Relaxed point defects in RbCdAs (P63/mmc)

Each is one defect in a periodic cell, named by the atoms that it adds and removes. Nearby atoms may have rearranged, and its site needn't be the most stable one. Unless it was free, the lattice is the bulk crystal's, which may come from another functional.

One Cd vacancy (As24Cd23Rb24, net moment 0.6 μB), relaxed in r2SCAN+rVV10:
71
Lattice="0 0 10.566 13.6211 7.8641 0 -13.6211 7.8641 0" pbc="T T T"
Cd -2.266 1.313 2.642
Cd 2.266 1.313 2.642
As 0 2.621 2.642
Cd -9.064 5.245 2.642
Cd -4.493 5.216 2.642
Cd 0 5.238 2.642
Cd 4.493 5.216 2.642
Cd 9.064 5.245 2.642
As -6.781 6.537 2.642
As 6.781 6.537 2.642
As -11.338 6.562 2.642
As -2.256 6.561 2.642
As 2.256 6.561 2.642
As 11.338 6.562 2.642
Cd -6.804 9.159 2.642
Cd -2.26 9.188 2.642
Cd 2.26 9.188 2.642
Cd 6.804 9.159 2.642
As -9.081 10.47 2.642
As -4.54 10.485 2.642
As 0 10.519 2.642
As 4.54 10.485 2.642
As 9.081 10.47 2.642
Cd 0 13.161 2.642
Rb -6.776 3.916 5.289
Rb 6.776 3.916 5.289
Rb -4.51 7.842 5.289
Rb 4.51 7.842 5.289
Rb -9.068 7.857 5.288
Rb 0 7.879 5.288
Rb 9.068 7.857 5.288
Rb -2.266 11.834 5.289
Rb 2.266 11.834 5.289
Rb 0 0.155 5.415
Rb -2.136 3.855 5.415
Rb 2.136 3.855 5.415
As -2.264 1.314 7.925
As 2.264 1.314 7.925
As -9.061 5.232 7.925
As -4.519 5.231 7.925
As 0 5.236 7.925
As 4.519 5.231 7.925
As 9.061 5.232 7.925
Cd -6.79 6.542 7.925
Cd 6.79 6.542 7.925
Cd -11.321 6.589 7.925
Cd -2.224 6.561 7.925
Cd 2.224 6.561 7.925
Cd 11.321 6.589 7.925
As -6.792 9.163 7.925
As -2.269 9.197 7.925
As 2.269 9.197 7.925
As 6.792 9.163 7.925
Cd -9.097 10.442 7.925
Cd 9.097 10.442 7.925
Cd -4.54 10.485 7.925
Cd 0 10.509 7.925
Cd 4.54 10.485 7.925
As 0 13.131 7.925
Rb 0 0.155 10.434
Rb -2.136 3.855 10.434
Rb 2.136 3.855 10.434
Rb -6.776 3.916 10.56
Rb 6.776 3.916 10.56
Rb -4.51 7.842 10.56
Rb 4.51 7.842 10.56
Rb -9.068 7.857 10.562
Rb 0 7.879 10.562
Rb 9.068 7.857 10.562
Rb -2.266 11.834 10.56
Rb 2.266 11.834 10.56
